Relaxed surfaces of MgAl2O4 (Pnma)

Miller indices refer to the conventional cell with roughly a = 8.6 Å, b = 2.8 Å, c = 9.9 Å. A slab's termination, or an adsorbate's site, needn't be the most stable one. Unless it was free, the lattice is the bulk crystal's, which may come from another functional.

A (112) slab (40 Al, 20 Mg and 80 O atoms), relaxed in r2SCAN:
140
Lattice="9.0896 0 0 1.7008 11.2432 0 0 0 25.9001" pbc="T T F"
O 9.968 6.733 7.145
O 5.979 1.076 7.441
O 1.219 4.076 7.441
O 3.618 5.266 7.419
O 5.307 7.568 7.534
Mg 8.604 5.308 7.632
O 7.319 9.731 7.588
Mg 8.956 10.898 7.748
O 1.892 1.582 7.841
Mg 3.22 3.255 7.924
O 7.795 3.429 7.927
Al 9.463 2.607 8.046
O 2.217 9.577 8.036
Al 2.017 5.581 8.087
Al 5.134 5.859 8.164
Al 10.307 8.106 8.158
Al 4.7 0.011 8.269
Al 6.893 8.115 8.272
O 8.673 0.846 8.366
Al 6.262 2.54 8.403
Al 3.014 11.236 8.456
Mg 3.992 8.476 8.621
O 7.011 6.204 8.658
O 4.743 10.416 8.71
O 5.372 4.053 8.783
O 4.238 1.679 9.055
O 2.281 7.128 9.237
O 8.889 8.256 9.204
O 9.418 5.402 9.535
O 2.755 4.11 9.778
O 0.464 2.752 9.861
Mg 7.665 4.304 9.933
O 4.635 6.267 9.888
O 6.278 8.433 9.93
O 7.069 10.88 9.944
O 6.833 2.113 10.123
Mg 2.535 1.919 10.22
O 1.134 0.243 10.28
Al 8.545 1.241 10.279
Al 4.476 4.458 10.461
Al 9.624 6.992 10.457
Al 5.47 10.026 10.528
Al 5.163 1.284 10.702
Al 6.283 6.74 10.662
Al 1.185 4.229 10.764
Mg 8.159 9.416 10.774
O 9.618 10.798 10.817
O 3.893 9.12 11.056
Al 2.208 9.972 11.089
Mg 3.209 6.969 11.192
O 4.559 2.852 11.341
O 6.201 4.905 11.267
O 3.49 0.444 11.39
O 1.414 8.366 11.386
O 8.041 7.001 11.468
O 1.382 5.842 11.73
O 8.596 4.161 11.827
O 8.621 1.59 12.127
O 1.895 2.947 12.106
O 3.777 5.075 12.199
O 5.449 7.161 12.236
O 6.296 9.594 12.201
Mg 6.708 3.013 12.255
O 5.974 0.883 12.45
Al 7.717 0.09 12.648
Mg 1.823 0.737 12.727
Al 8.823 5.76 12.791
O 2.063 10.427 12.85
Al 3.637 3.274 12.879
Al 4.695 8.739 12.855
Al 4.394 0.011 13.045
Al 5.452 5.477 13.021
Al 9.357 2.99 13.11
O 8.727 9.567 13.05
Mg 7.266 8.014 13.173
Al 1.372 8.66 13.252
O 3.116 7.868 13.45
Mg 2.382 5.737 13.645
O 3.64 1.589 13.664
O 5.313 3.675 13.701
O 4.494 10.399 13.699
O 7.194 5.803 13.794
O 9.558 7.16 13.773
O 9.583 4.59 14.073
O 7.707 2.908 14.17
O 1.048 1.75 14.432
O 7.676 0.385 14.514
O 5.599 8.307 14.51
O 2.889 3.846 14.633
O 4.53 5.898 14.559
Mg 5.881 1.782 14.708
Al 8.583 10.021 14.811
O 6.897 10.874 14.844
Al 7.905 4.522 15.136
O 10.262 9.196 15.083
Mg 2.631 10.578 15.126
Al 2.807 2.01 15.238
Al 3.927 7.466 15.198
Al 8.555 1.759 15.443
Al 4.613 4.292 15.439
Al 5.32 9.967 15.372
Al 9.634 7.51 15.621
O 7.955 8.507 15.62
Mg 6.554 6.831 15.68
O 2.257 6.637 15.777
O 2.811 0.318 15.97
O 4.455 2.484 16.012
Mg 1.425 4.446 15.967
O 8.625 5.998 16.039
O 3.722 9.114 15.956
O 6.334 4.641 16.122
O 8.762 3.349 16.365
O 0.2 0.494 16.696
O 6.809 1.622 16.663
O 4.852 7.072 16.845
O 3.718 4.698 17.118
O 2.078 2.547 17.242
O 6.048 9.577 17.19
Mg 5.098 0.274 17.279
Al 7.776 8.758 17.444
Al 2.827 6.21 17.498
O 9.507 7.904 17.534
Al 2.197 0.636 17.628
Al 4.389 8.74 17.631
Al 7.872 0.644 17.742
Al 3.956 2.892 17.736
Al 7.072 3.17 17.813
Al 8.716 6.143 17.854
O 8.573 10.416 17.864
O 1.295 5.322 17.973
Mg 5.87 5.495 17.976
O 7.198 7.168 18.059
Mg 1.834 9.095 18.152
Mg 9.575 3.442 18.268
O 3.471 10.263 18.312
O 3.782 1.182 18.366
O 5.471 3.485 18.481
O 7.87 4.674 18.459
O 3.111 7.674 18.459
O 8.211 2.018 18.755

A (001) slab (16 Al, 8 Mg and 32 O atoms), relaxed in r2SCAN:
56
Lattice="2.7802 0 0 0 8.654 0 0 0 33.4879" pbc="T T F"
O 0.578 5.26 7.212
O 1.661 0.094 7.285
O 0.534 2.758 7.522
Al 1.946 4.005 7.656
Mg 1.973 6.738 7.717
Al 0.264 1.016 7.887
O 0.695 7.087 9.283
O 2.032 4.393 9.437
O 2.341 1.068 9.602
Al 0.665 5.094 10.388
Al 2.157 7.844 10.362
Mg 0.942 1.843 10.815
O 2.113 6.11 11.277
O 0.784 8.403 11.459
O 0.736 3.772 11.784
O 2.144 1.655 12.624
Mg 0.75 6.48 12.794
Al 2.138 3.501 13.04
Al 0.755 0.482 13.161
O 2.152 7.866 13.609
O 2.142 5.269 13.862
O 0.753 3.218 14.352
O 0.759 0.718 15.039
Al 0.755 4.952 15.186
Al 2.149 8.057 15.457
Mg 2.146 2.225 15.642
O 0.758 6.781 15.887
O 2.147 4.388 16.259
O 2.147 0.059 17.167
O 0.759 2.453 17.538
Mg 2.148 6.55 17.783
Al 2.151 3.728 17.969
Al 0.757 0.623 18.24
O 0.761 5.043 18.387
O 0.755 7.542 19.074
O 2.145 0.939 19.564
O 2.156 3.536 19.817
Al 0.759 4.806 20.266
Al 2.142 7.824 20.387
Mg 0.754 2.149 20.633
O 2.148 5.977 20.803
O 0.74 8.094 21.642
O 0.789 4.07 21.968
O 2.119 1.777 22.149
Mg 0.947 6.164 22.612
Al 0.672 0.761 23.038
Al 2.163 3.51 23.064
O 2.347 5.387 23.825
O 2.04 0.058 23.988
O 0.702 2.752 24.143
Al 0.276 5.332 25.539
Mg 1.983 2.4 25.708
Al 1.956 8.322 25.768
O 0.545 7.074 25.903
O 1.673 4.41 26.141
O 0.588 0.922 26.213

A (201) slab (24 Al, 12 Mg and 48 O atoms), relaxed in r2SCAN with the first 28 atoms held:
84
Lattice="2.7802 0 0 0 21.6431 0 0 0 25.6547" pbc="T T F"
Al 0.695 10.33 11.126
O 0.695 20.86 11.266
O 0.695 6.998 11.409
Mg 2.085 13.132 11.487
Al 2.085 16.003 11.728
O 0.695 17.206 11.677
O 2.085 4.88 11.846
Al 0.695 19.054 11.769
O 0.695 2.318 11.905
O 2.085 9.238 11.914
O 0.695 14.683 11.992
Mg 2.085 0.538 12.26
O 0.695 11.661 12.55
Al 2.085 3.283 12.828
Al 0.695 5.808 12.826
O 2.085 19.073 13.104
Mg 0.695 8.553 13.395
O 2.085 6.773 13.749
O 2.085 16.051 13.663
O 0.695 21.496 13.741
O 0.695 4.211 13.809
Al 2.085 11.681 13.886
Al 0.695 14.731 13.927
O 2.085 13.529 13.977
O 2.085 2.093 14.245
Mg 0.695 17.603 14.168
O 2.085 9.874 14.388
Al 2.085 20.405 14.529
O 2.085 20.654 6.475
Al 0.695 19.699 7.186
O 2.085 7.738 7.292
O 0.695 4.832 7.493
Mg 2.085 0.602 7.629
O 0.695 2.264 7.697
Al 2.085 3.673 7.771
O 2.085 18.516 7.803
Al 0.695 6.773 7.893
O 2.085 13.96 7.945
O 0.695 11.201 8.04
Mg 2.085 9.663 8.234
O 0.695 20.887 8.689
Al 2.085 12.257 8.778
Al 0.695 14.678 8.851
Mg 0.695 17.719 9.234
O 2.085 6.352 9.291
O 2.085 3.523 9.62
O 2.085 15.91 9.6
O 0.695 8.797 9.664
O 2.085 1.059 9.929
O 0.695 13.203 9.91
Al 2.085 20.766 9.935
Al 0.695 2.232 9.981
Mg 0.695 5.177 10.238
O 2.085 11.1 10.294
O 2.085 18.981 10.402
Al 2.085 7.839 10.542
Al 0.695 1.253 15.112
O 0.695 11.753 15.253
Mg 2.085 3.914 15.417
O 0.695 19.635 15.361
Al 2.085 6.859 15.673
O 0.695 8.032 15.726
Al 0.695 9.969 15.719
O 2.085 17.531 15.745
O 2.085 0.294 15.99
O 0.695 5.568 16.035
O 0.695 14.824 16.055
O 0.695 2.739 16.364
Mg 2.085 13.016 16.42
Al 2.085 16.056 16.804
Al 0.695 18.478 16.877
O 2.085 9.848 16.965
Mg 0.695 21.072 17.421
O 2.085 19.534 17.614
O 0.695 16.775 17.71
Al 2.085 2.318 17.761
Al 0.695 5.419 17.884
O 0.695 12.218 17.852
O 2.085 6.827 17.957
Mg 0.695 8.489 18.026
O 2.085 4.26 18.162
O 0.695 1.353 18.363
Al 2.085 11.035 18.469
O 0.695 10.081 19.179

A (100) slab (32 Al, 16 Mg and 64 O atoms), relaxed in r2SCAN:
112
Lattice="2.7802 0 0 0 19.8377 0 0 0 30.9898" pbc="T T F"
O 2.187 1.602 6.904
O 2.187 11.521 6.904
Mg 0.797 2.91 7.469
Mg 0.797 12.829 7.469
Al 0.797 0.477 7.571
O 2.187 4.376 7.61
Al 0.797 10.396 7.571
O 2.187 14.295 7.61
O 2.187 9.203 7.769
O 2.187 19.122 7.769
Al 0.797 5.372 8.354
Al 0.797 15.291 8.354
O 2.187 6.6 8.707
O 2.187 16.519 8.707
Mg 0.797 8.242 9.052
Mg 0.797 18.161 9.052
O 0.797 1.402 9.23
O 0.797 11.321 9.23
O 0.797 4.833 10.06
O 0.797 14.752 10.06
O 2.187 9.159 10.396
O 2.187 19.078 10.396
Al 2.187 1.159 10.482
Al 2.187 11.078 10.482
Al 2.187 6.003 10.62
Al 2.187 15.922 10.62
O 0.797 7.102 11.008
O 0.797 17.021 11.008
O 2.187 2.788 11.378
O 2.187 12.706 11.378
Al 0.797 8.81 11.704
Al 0.797 18.729 11.704
Al 0.797 3.849 11.846
Al 0.797 13.767 11.846
O 0.797 0.72 11.858
O 0.797 10.639 11.858
O 2.187 5.165 12.225
O 2.187 15.084 12.225
O 2.187 8.284 12.925
O 2.187 18.202 12.925
Mg 2.187 1.472 13.271
Mg 0.797 6.479 13.337
Mg 2.187 11.391 13.271
Mg 0.797 16.398 13.337
O 0.797 3.25 13.707
O 0.797 13.169 13.707
O 0.797 0.284 14.43
O 0.797 10.202 14.43
O 2.187 5.648 14.722
Al 2.187 8.887 14.745
O 2.187 15.567 14.722
Al 2.187 18.806 14.745
Al 2.187 3.779 14.934
Al 2.187 13.698 14.934
O 0.797 7.753 15.16
O 0.797 17.672 15.16
O 2.187 2.141 15.793
O 2.187 12.06 15.793
Al 0.797 6.115 16.018
Al 0.797 16.034 16.018
Al 0.797 1.007 16.207
O 0.797 4.246 16.23
Al 0.797 10.926 16.207
O 0.797 14.165 16.23
O 2.187 9.611 16.522
O 2.187 19.53 16.522
O 2.187 6.645 17.245
O 2.187 16.563 17.245
Mg 2.187 3.415 17.616
Mg 2.187 13.334 17.616
Mg 0.797 8.422 17.682
Mg 0.797 18.341 17.682
O 0.797 1.611 18.027
O 0.797 11.53 18.027
O 0.797 4.73 18.728
O 0.797 14.648 18.728
Al 2.187 6.046 19.107
O 2.187 9.175 19.094
Al 2.187 15.965 19.107
O 2.187 19.093 19.094
Al 2.187 1.084 19.248
Al 2.187 11.003 19.248
O 0.797 7.107 19.575
O 0.797 17.026 19.575
O 2.187 2.792 19.945
O 2.187 12.711 19.945
Al 0.797 3.892 20.332
Al 0.797 13.81 20.332
Al 0.797 8.735 20.47
Al 0.797 18.654 20.47
O 0.797 0.735 20.557
O 0.797 10.654 20.557
O 2.187 5.062 20.892
O 2.187 14.98 20.892
O 2.187 8.492 21.723
O 2.187 18.411 21.723
Mg 2.187 1.653 21.901
Mg 2.187 11.571 21.901
O 0.797 3.294 22.245
O 0.797 13.213 22.245
Al 2.187 4.522 22.598
Al 2.187 14.441 22.598
O 0.797 0.691 23.183
O 0.797 10.61 23.183
O 0.797 5.518 23.343
O 0.797 15.437 23.343
Al 2.187 9.417 23.381
Al 2.187 19.336 23.381
Mg 2.187 6.984 23.484
Mg 2.187 16.903 23.484
O 0.797 8.292 24.049
O 0.797 18.211 24.049

A (210) slab (40 Al, 20 Mg and 80 O atoms), relaxed in r2SCAN with the first 56 atoms held:
140
Lattice="9.9188 0 0 0 10.2864 0 0 0 25.9693" pbc="T T F"
Al 1.023 0.258 10.823
O 4.26 0.268 10.816
O 0.699 5.412 10.816
Al 3.937 5.401 10.823
Al 6.117 0.048 10.958
Al 8.761 5.191 10.958
Mg 3.446 2.23 11.208
Mg 1.513 7.373 11.208
O 7.104 4.499 11.403
O 7.774 9.642 11.403
O 6.633 1.836 11.462
O 8.246 6.979 11.462
O 9.626 1.25 11.838
O 4.666 3.893 11.792
O 5.252 6.393 11.838
O 0.293 9.036 11.792
O 2.145 0.644 12.227
O 1.673 3.307 12.169
O 2.815 5.787 12.227
O 3.286 8.45 12.169
Mg 8.406 2.913 12.422
Mg 6.473 8.056 12.422
Al 1.157 5.095 12.672
Al 3.802 10.238 12.672
Al 5.982 4.885 12.807
O 9.22 4.875 12.814
O 5.659 10.018 12.814
Al 8.896 10.028 12.807
Al 1.023 1.761 13.162
O 4.26 1.771 13.156
O 0.699 6.915 13.156
Al 3.937 6.904 13.162
Al 6.117 1.551 13.297
Al 8.761 6.694 13.297
Mg 3.446 3.733 13.547
Mg 1.513 8.876 13.547
O 7.774 0.859 13.742
O 7.104 6.002 13.742
O 6.633 3.339 13.801
O 8.246 8.482 13.801
O 0.293 0.253 14.131
O 4.666 5.396 14.131
O 9.626 2.753 14.177
O 5.252 7.896 14.177
O 1.673 4.81 14.508
O 3.286 9.953 14.508
O 2.145 2.147 14.566
O 2.815 7.29 14.566
Mg 8.406 4.416 14.761
Mg 6.473 9.559 14.761
Al 3.802 1.455 15.011
Al 1.157 6.598 15.011
Al 8.896 1.245 15.146
Al 5.982 6.388 15.146
O 5.659 1.234 15.153
O 9.22 6.378 15.153
O 5.426 3.285 7.214
O 9.452 8.428 7.214
Mg 9.192 0.071 7.61
O 1.296 0.189 7.603
O 2.844 2.292 7.603
Mg 5.686 5.214 7.61
O 3.663 5.332 7.603
O 2.115 7.435 7.603
O 9.254 2.041 7.804
O 5.624 7.184 7.804
Al 1.156 2.051 8.028
Al 3.804 7.195 8.028
Al 6.016 2.023 8.277
Al 3.833 3.598 8.263
Al 8.862 7.166 8.277
Al 1.127 8.742 8.263
O 0.755 3.945 8.421
O 4.205 9.088 8.421
Mg 3.103 0.481 8.529
Mg 1.856 5.624 8.529
Al 8.873 3.656 8.617
Al 6.005 8.799 8.617
O 6.514 0.31 8.654
O 8.364 5.453 8.654
O 7.262 2.908 9.133
O 7.616 8.052 9.133
O 4.743 2.416 9.491
O 0.217 7.559 9.491
O 5.394 4.988 9.579
O 9.484 10.131 9.579
O 2.867 4.221 9.841
O 2.092 9.364 9.841
O 1.556 1.818 9.874
O 3.404 6.961 9.874
Mg 8.456 1.444 10.13
Mg 6.422 6.588 10.13
Al 1.19 3.634 10.322
Al 3.769 8.777 10.322
O 9.241 3.419 10.448
O 5.637 8.562 10.448
Al 5.98 3.452 10.456
Al 8.898 8.595 10.456
Al 1.021 3.194 15.513
O 4.281 3.227 15.521
Al 3.939 8.337 15.513
O 0.678 8.37 15.521
Al 6.149 3.012 15.647
Al 8.729 8.156 15.647
Mg 1.463 0.059 15.839
Mg 3.497 5.202 15.839
O 7.827 2.425 16.128
O 6.515 4.828 16.095
O 7.052 7.568 16.128
O 8.363 9.971 16.095
O 0.435 1.658 16.391
O 4.525 6.801 16.391
O 9.702 4.23 16.478
O 5.176 9.374 16.478
O 2.303 3.738 16.836
O 2.657 8.881 16.836
O 3.405 1.193 17.316
O 1.555 6.337 17.316
Mg 6.815 1.022 17.44
Al 3.914 2.99 17.352
Mg 8.063 6.165 17.44
Al 1.046 8.133 17.352
O 5.714 2.701 17.548
O 9.164 7.844 17.548
Al 8.792 3.048 17.706
Al 1.057 4.623 17.692
Al 6.086 8.191 17.706
Al 3.903 9.767 17.692
Al 6.115 4.595 17.942
Al 8.763 9.738 17.942
O 4.295 4.605 18.166
O 0.665 9.748 18.166
O 8.623 1.314 18.367
Mg 0.727 1.432 18.359
O 7.804 4.354 18.366
O 6.256 6.457 18.367
Mg 4.233 6.575 18.359
O 7.075 9.497 18.366
O 0.466 3.362 18.755
O 4.493 8.505 18.755

A (100) slab (16 Al, 8 Mg and 32 O atoms), relaxed in r2SCAN:
56
Lattice="2.7802 0 0 0 9.9188 0 0 0 31.5464" pbc="T T F"
O 0.695 1.898 7.621
Mg 2.085 3.346 7.569
O 0.695 4.819 7.882
O 2.085 9.29 8.476
Al 2.085 5.982 8.604
Al 2.085 1.137 8.697
O 0.695 7.05 8.912
Al 0.695 8.795 9.517
O 2.085 2.918 9.595
O 0.695 0.763 10.036
Al 0.695 3.903 10.226
O 2.085 5.224 10.286
O 2.085 8.216 10.97
Mg 2.085 1.383 11.438
Mg 0.695 6.642 11.391
O 0.695 3.253 11.924
O 0.695 0.27 12.567
O 2.085 5.621 12.819
Al 2.085 8.871 12.812
Al 2.085 3.766 13.154
O 0.695 7.746 13.259
O 2.085 2.115 13.971
Al 0.695 6.083 14.082
Al 0.695 0.985 14.376
O 0.695 4.236 14.388
O 2.085 9.584 14.636
O 2.085 6.6 15.318
Mg 0.695 8.357 15.7
Mg 2.085 3.397 15.847
O 0.695 1.64 16.228
O 0.695 4.625 16.911
Al 2.085 5.944 17.171
O 2.085 9.195 17.159
Al 2.085 1.124 17.464
O 0.695 7.075 17.576
O 2.085 2.787 18.287
Al 0.695 8.726 18.392
O 0.695 0.662 18.727
Al 0.695 3.912 18.735
O 2.085 5.23 18.979
O 2.085 8.212 19.622
Mg 0.695 6.342 20.109
Mg 2.085 1.683 20.156
O 0.695 3.256 20.576
O 0.695 0.265 21.26
Al 2.085 8.862 21.32
O 2.085 5.723 21.511
Al 2.085 3.836 22.029
O 0.695 7.877 21.952
O 2.085 2.091 22.635
Al 0.695 6.097 22.849
Al 0.695 1.022 22.943
O 0.695 4.331 23.071
O 2.085 9.778 23.665
O 2.085 6.857 23.925
Mg 0.695 8.305 23.978
